Relaxed crystal structures

NdAgSe2 (P-421m), relaxed in r2SCAN+rVV10:
{"group": "P-42_1m", "cell": {"a": 6.891, "c": 4.408}, "sites": [["Ag", "2a", 0, 0, 0], ["Nd", "2c", 0, 0.5, 0.2176], ["Se", "4e", 0.2024, 0.7024, 0.728]]}

LuAgSe2 (P-421m), relaxed in r2SCAN+rVV10:
{"group": "P-42_1m", "cell": {"a": 6.672, "c": 4.162}, "sites": [["Ag", "2a", 0, 0, 0], ["Lu", "2c", 0, 0.5, 0.2077], ["Se", "4e", 0.2016, 0.7016, 0.7139]]}

LuAuSe2 (Pnnm), relaxed in r2SCAN+rVV10:
{"group": "Pnnm", "cell": {"a": 6.387, "b": 7.227, "c": 4.182}, "sites": [["Lu", "2a", 0, 0, 0], ["Au", "2c", 0, 0.5, 0], ["Se", "4g", 0.3073, 0.2991, 0]]}
